Relaxed crystal structures

NaLi2AuO2 (Pnnm), relaxed in r2SCANh:
{"group": "Pnnm", "cell": {"a": 4.874, "b": 9.143, "c": 3.269}, "sites": [["Na", "2a", 0, 0, 0], ["Li", "4g", 0.374, 0.2365, 0], ["Au", "2c", 0, 0.5, 0], ["O", "4g", 0.2863, 0.659, 0]]}

Li5AuO4 (C2/m), relaxed in r2SCANh:
{"group": "C2/m", "cell": {"a": 4.672, "b": 9.429, "c": 4.667, "beta": 102.47}, "sites": [["Au", "2a", 0, 0, 0], ["Li", "2d", 0.5, 0, 0.5], ["Li", "4g", 0, 0.2904, 0], ["Li", "4h", 0, 0.2203, 0.5], ["O", "8j", 0.2436, 0.147, 0.2493]]}

Li5CuO4 (C2/m), relaxed in r2SCANh:
{"group": "C2/m", "cell": {"a": 4.595, "b": 9.113, "c": 4.582, "beta": 105.03}, "sites": [["Cu", "2a", 0, 0, 0], ["Li", "2d", 0.5, 0, 0.5], ["Li", "4g", 0, 0.2926, 0], ["Li", "4h", 0, 0.2168, 0.5], ["O", "8j", 0.2312, 0.141, 0.2399]]}

Li6O2(O2) (P-3m1), relaxed in r2SCANh:
{"group": "P-3m1", "cell": {"a": 3.249, "c": 9.085}, "sites": [["O", "2c", 0, 0, 0.0809], ["O", "2d", "1/3", "2/3", 0.3554], ["Li", "2d", "1/3", "2/3", 0.1195], ["Li", "2c", 0, 0, 0.2887], ["Li", "2d", "1/3", "2/3", 0.5723]]}

Li5CuO3 (P2/m), relaxed in r2SCANh:
{"group": "P2/m", "cell": {"a": 3.611, "b": 3.171, "c": 7.243, "beta": 101.26}, "sites": [["Cu", "1a", 0, 0, 0], ["Li", "1e", 0.5, 0.5, 0], ["O", "2m", 0.3935, 0, 0.1963], ["O", "1f", 0, 0.5, 0.5], ["Li", "2n", 0.4056, 0.5, 0.3397], ["Li", "2m", 0.9115, 0, 0.3409]]}

Li3CuO2 (Pnnm), relaxed in r2SCANh:
{"group": "Pnnm", "cell": {"a": 4.487, "b": 8.775, "c": 3.017}, "sites": [["Li", "2a", 0, 0, 0], ["Li", "4g", 0.3578, 0.2375, 0], ["Cu", "2c", 0, 0.5, 0], ["O", "4g", 0.3015, 0.6363, 0]]}

Li3CuO2 (Ibam), relaxed in r2SCANh:
{"group": "Ibam", "cell": {"a": 4.675, "b": 9.31, "c": 4.997}, "sites": [["Cu", "4c", 0, 0, 0], ["Li", "4b", 0.5, 0, 0.25], ["Li", "8g", 0, 0.2437, 0.25], ["O", "8j", 0.2828, 0.1383, 0]]}

Li5CuO3 (Immm), relaxed in r2SCANh:
{"group": "Immm", "cell": {"a": 3.457, "b": 5.005, "c": 9.717}, "sites": [["Li", "2a", 0, 0, 0], ["Li", "8l", 0, 0.2539, 0.3407], ["Cu", "2d", 0.5, 0, 0.5], ["O", "2b", 0, 0.5, 0.5], ["O", "4j", 0.5, 0, 0.3139]]}

Li2PtO3 (C2/m), relaxed in r2SCANh:
{"group": "C2/m", "cell": {"a": 5.173, "b": 8.95, "c": 5.06, "beta": 109.95}, "sites": [["Pt", "4g", 0, 0.1667, 0], ["Li", "2b", 0, 0.5, 0], ["Li", "2c", 0, 0, 0.5], ["Li", "4h", 0, 0.3375, 0.5], ["O", "4i", 0.231, 0, 0.2347], ["O", "8j", 0.2509, 0.3263, 0.2323]]}

Li3CuO2 (P42/mcm), relaxed in r2SCANh:
{"group": "P4_2/mcm", "cell": {"a": 4.688, "c": 4.99}, "sites": [["Cu", "2a", 0, 0, 0], ["Li", "2d", 0.5, 0.5, 0.25], ["Li", "4e", 0, 0.5, 0.25], ["O", "4i", 0.2771, 0.2771, 0]]}

Li3CuO2 (Cmme), relaxed in r2SCANh:
{"group": "Cmme", "cell": {"a": 4.874, "b": 4.73, "c": 9.404}, "sites": [["Cu", "4c", 0, 0, 0], ["O", "4g", 0, 0.25, 0.157], ["O", "4g", 0, 0.25, 0.6201], ["Li", "8l", 0.25, 0, 0.2592], ["Li", "4b", 0.25, 0, 0.5]]}
